Relaxed structures from a DFT study of the aqueous oxidation of the Ge-Si bond of GeH(OH)2-SiH3 (a cluster model of SiGe) by H2O2; 3 further explicit waters, multistep oxidation

They can include metastable forms and fragments. Learned potentials proposed many of the starting structures.

The reactants' complex (1 Ge, 14 H, 7 O and 1 Si atoms, singlet), relaxed in B3LYP-D4 in a continuum of water:
23
pbc="F F F"
O -1.395 -0.064 -0.72
Ge -1.157 1.069 0.687
O 0.325 0.479 1.575
Si -0.782 3.222 -0.288
O 1.564 -2.446 0.754
O 0.402 -2.194 1.57
O -1.985 -2.57 0.228
O 2.492 0.886 -0.063
O 1.038 -0.981 -1.477
H -1.73 -0.948 -0.422
H -2.291 0.831 1.695
H 1.148 0.699 1.068
H -0.401 4.179 0.778
H 0.313 3.101 -1.281
H -2.029 3.669 -0.955
H 1.343 -2.008 -0.112
H 0.392 -1.193 1.66
H -1.116 -2.574 0.695
H -1.903 -3.242 -0.466
H 2.09 0.279 -0.727
H 2.498 1.758 -0.486
H 0.12 -0.632 -1.33
H 1.068 -1.319 -2.384

The products' complex (1 Ge, 14 H, 7 O and 1 Si atoms, singlet), relaxed in B3LYP-D4 in a continuum of water:
23
pbc="F F F"
O 1.11 -0.296 1.305
Ge 1.548 0.094 -0.385
O 0.207 -0.38 -1.475
Si 0.654 3.179 -0.729
O 1.628 1.863 -0.561
O -1.231 0.88 1.955
O 0.489 -2.996 1.437
O -0.281 -3.022 -1.193
O -2.197 0.646 -0.59
H 0.265 0.157 1.585
H 2.895 -0.53 -0.709
H -1.381 0.246 -0.978
H -0.258 3.019 -1.888
H -0.156 3.396 0.495
H 1.533 4.352 -0.95
H -0.016 -3.112 -0.243
H -1.098 1.826 2.12
H -0.243 -3.124 2.058
H 0.705 -2.033 1.485
H 0.321 -3.604 -1.682
H 0.047 -1.364 -1.445
H -2.88 -0.035 -0.676
H -1.663 0.837 1.063

An intermediate (1 Ge, 14 H, 7 O and 1 Si atoms, singlet), relaxed in B3LYP-D4 in a continuum of water:
23
pbc="F F F"
O 2.229 -0.183 -0.752
Ge 2.218 1.828 -0.292
O 0.355 1.744 0.278
Si -1.995 -0.532 1.952
O 0.062 -0.757 -2.217
O -0.71 -1.722 -1.476
O 1.865 -1.66 1.419
O -0.628 -0.561 1.006
O -1.333 1.454 -1.791
H 2.188 -0.777 0.056
H 1.811 2.073 -1.831
H -0.771 1.715 -1.013
H -2.35 -1.945 2.215
H -1.728 0.173 3.23
H -3.107 0.149 1.245
H -0.5 0.078 -2.173
H 0.237 2.287 1.073
H 1.449 -0.434 -1.326
H 1.892 -2.614 1.25
H 0.909 -1.421 1.414
H -1.204 2.154 -2.449
H -0.229 0.331 0.726
H -0.659 -1.381 -0.545

An intermediate (1 Ge, 14 H, 7 O and 1 Si atoms, singlet), relaxed in B3LYP-D4 in a continuum of water:
23
pbc="F F F"
O 0.375 1.55 0.685
Ge -1.079 1.39 -0.49
O -2.341 0.495 0.513
Si -0.47 0.041 -2.403
O 2.03 1.048 -1.525
O 1.289 -0.186 -1.731
O 0.926 -0.611 1.961
O -1.441 -1.582 1.965
O 2.117 -1.861 0.11
H 0.739 0.29 1.509
H -1.627 2.835 -0.574
H -2.865 1.099 1.063
H 0.057 0.838 -3.55
H -1.953 0.123 -2.85
H -0.439 -1.457 -2.348
H 1.838 -1.254 -0.644
H 1.694 1.35 -0.65
H 1.464 -1.159 1.26
H 0.344 2.351 1.231
H -1.863 -0.839 1.451
H 0.001 -1.056 2.04
H 3.084 -1.814 0.15
H -1.883 -1.588 2.828

An intermediate (1 Ge, 14 H, 7 O and 1 Si atoms, singlet), relaxed in B3LYP-D4 in a continuum of water:
23
pbc="F F F"
O 0.275 1.647 -0.545
Ge -1.573 1.769 -1.022
O -1.88 -0.282 -0.587
Si -1.153 0.873 3.272
O 0.626 0.249 1.571
O -0.745 -0.082 1.932
O -0.038 -1.747 -1.749
O 1.291 -2.276 0.609
O 1.588 0.33 -2.686
H 0.797 1.221 -1.258
H -1.334 1.342 -2.56
H -1.654 -0.376 0.366
H -0.242 0.562 4.394
H -2.542 0.449 3.551
H -1.069 2.304 2.91
H 2.251 -2.374 0.515
H -1.208 -0.867 -1.071
H 0.5 0.823 0.717
H 0.538 -1.073 -2.173
H 0.47 -2.024 -0.948
H 1.163 -1.379 0.997
H 2.548 0.193 -2.681
H 1.392 0.718 -3.554

An intermediate (1 Ge, 14 H, 7 O and 1 Si atoms, singlet), relaxed in B3LYP-D4 in a continuum of water:
23
pbc="F F F"
O -2.078 -2.288 -0.629
Ge -3.219 -1.472 0.67
O -1.614 -0.44 1.571
Si 1.692 -0.671 0.078
O 0.325 -2.912 0.183
O 0.664 -1.759 1
O 2.943 0.921 -0.849
O -1.219 1.88 0.194
O 1.277 3.008 -0.527
H -1.751 2.592 0.587
H -2.924 -2.668 1.703
H -1.469 0.433 1.118
H 0.809 -0.409 -1.076
H 1.753 0.301 1.188
H 2.867 -1.521 -0.195
H 0.398 2.637 -0.286
H -0.6 -2.676 -0.157
H -2.083 -1.779 -1.454
H -1.652 1.696 -0.657
H 1.113 3.556 -1.31
H 3.146 0.774 -1.787
H -0.765 -0.954 1.453
H 2.387 1.749 -0.818

An intermediate (1 Ge, 14 H, 7 O and 1 Si atoms, singlet), relaxed in B3LYP-D4 in a continuum of water:
23
pbc="F F F"
O 0.967 -0.219 -0.309
Ge -0.74 0.547 0.204
O -0.085 2.005 1.105
Si -1.898 -1.078 1.647
O -2.063 -1.75 -1.052
O -1.69 -2.311 0.236
O 2.234 1.237 -2.002
O 0.838 -2.789 -0.491
O 1.736 3.375 -0.416
H 1.006 -1.232 -0.427
H -1.124 1.253 -1.115
H 0.114 1.813 2.036
H -1.815 -0.052 2.789
H -3.377 -1.015 1.453
H -1.291 -2.209 2.424
H 2.5 3.639 0.119
H -3.033 -1.843 -1.061
H 2.106 2.088 -1.503
H 1.472 0.274 -1.049
H 1.36 -3.235 0.194
H -0.1 -2.782 -0.153
H 1.116 2.931 0.215
H 1.767 1.356 -2.844

A reactant or product on its own (1 Ge, 6 H, 3 O and 1 Si atoms, singlet), relaxed in B3LYP-D4 in a continuum of water:
11
pbc="F F F"
O 0.061 1.685 -1.489
Ge 0.495 -0.025 -1.209
O 2.089 0.217 -0.438
O -0.623 -0.702 0.01
Si -0.98 -0.411 1.595
H -0.756 1.782 -2.005
H 0.466 -0.925 -2.435
H 2.542 -0.62 -0.247
H 0.16 -0.789 2.467
H -2.162 -1.235 1.941
H -1.292 1.024 1.811
